Relaxed surfaces of CdSiCu2S4 (I-42m)

Miller indices refer to the conventional cell with roughly a = 5.5 Å, c = 10.1 Å. A slab's termination, or an adsorbate's site, needn't be the most stable one. Unless it was free, the lattice is the bulk crystal's, which may come from another functional.

A (001) slab (3 Cd, 6 Cu, 12 S and 3 Si atoms), relaxed in r2SCAN+rVV10:
24
Lattice="5.4396 0 0 0 5.4396 0 0 0 29.6693" pbc="T T F"
Cu 0 2.72 8.2
S 3.764 1.425 8.353
S 1.675 4.014 8.353
Cd 0 0 9.695
Si 2.72 2.72 9.721
S 1.523 1.535 11.061
S 3.916 3.904 11.061
Cu 2.72 0 12.278
Cu 0 2.72 12.289
S 4.247 1.189 13.51
S 1.192 4.25 13.51
Si 0 0 14.835
Cd 2.72 2.72 14.835
S 1.192 1.189 16.159
S 4.247 4.25 16.159
Cu 2.72 0 17.392
Cu 0 2.72 17.38
S 3.916 1.535 18.608
S 1.523 3.904 18.608
Si 2.72 2.72 19.949
Cd 0 0 19.974
S 1.675 1.425 21.316
S 3.764 4.014 21.316
Cu 0 2.72 21.47

A (001) slab (3 Cd, 6 Cu, 12 S and 3 Si atoms), relaxed in r2SCAN+rVV10 with the first 8 atoms held:
24
Lattice="5.4396 0 0 0 5.4396 0 0 0 28.4454" pbc="T T F"
Cu 2.72 0 12.286
Cu 0 2.72 12.286
S 3.911 1.529 13.51
S 1.529 3.911 13.51
Cd 0 0 14.835
Si 2.72 2.72 14.835
S 1.529 1.529 16.159
S 3.911 3.911 16.159
Cu 2.72 0 7.491
Cu 0 2.72 7.491
S 4.257 1.182 8.29
S 1.182 4.257 8.29
Cd 2.72 2.72 9.67
Si 0 0 9.772
S 1.21 1.21 11.027
S 4.229 4.229 11.027
Cu 2.72 0 17.469
Cu 0 2.72 17.469
S 4.235 1.205 18.615
S 1.205 4.235 18.615
Si 0 0 20.003
Cd 2.72 2.72 20.149
S 1.16 1.16 21.282
S 4.28 4.28 21.282
